Relaxed crystal structures

Rh2MoO6 (P42/mnm), relaxed in PBE:
{"group": "P4_2/mnm", "cell": {"a": 4.642, "c": 9.146}, "sites": [["Rh", "4e", 0, 0, 0.3314], ["Mo", "2a", 0, 0, 0], ["O", "4f", 0.3024, 0.3024, 0], ["O", "8j", 0.3035, 0.3035, 0.3425]]}

Mn2SnO6 (P42/mnm), relaxed in PBE:
{"group": "P4_2/mnm", "cell": {"a": 4.565, "c": 9.023}, "sites": [["Mn", "4e", 0, 0, 0.3326], ["Sn", "2a", 0, 0, 0], ["O", "4f", 0.321, 0.321, 0], ["O", "8j", 0.2988, 0.2988, 0.3229]]}

Cr2SnO6 (P42/mnm), relaxed in PBE:
{"group": "P4_2/mnm", "cell": {"a": 4.571, "c": 9.121}, "sites": [["Cr", "4e", 0, 0, 0.3333], ["Sn", "2a", 0, 0, 0], ["O", "4f", 0.318, 0.318, 0], ["O", "8j", 0.2961, 0.2961, 0.3239]]}

CrGe2O6 (P42/mnm), relaxed in PBE:
{"group": "P4_2/mnm", "cell": {"a": 4.468, "c": 8.777}, "sites": [["Ge", "4e", 0, 0, 0.3333], ["Cr", "2a", 0, 0, 0], ["O", "4f", 0.3052, 0.3052, 0], ["O", "8j", 0.3057, 0.3057, 0.3328]]}

Ge2VO6 (P42/mnm), relaxed in PBE:
{"group": "P4_2/mnm", "cell": {"a": 4.481, "c": 8.835}, "sites": [["Ge", "4e", 0, 0, 0.3333], ["V", "2a", 0, 0, 0], ["O", "4f", 0.306, 0.306, 0], ["O", "8j", 0.3056, 0.3056, 0.3321]]}
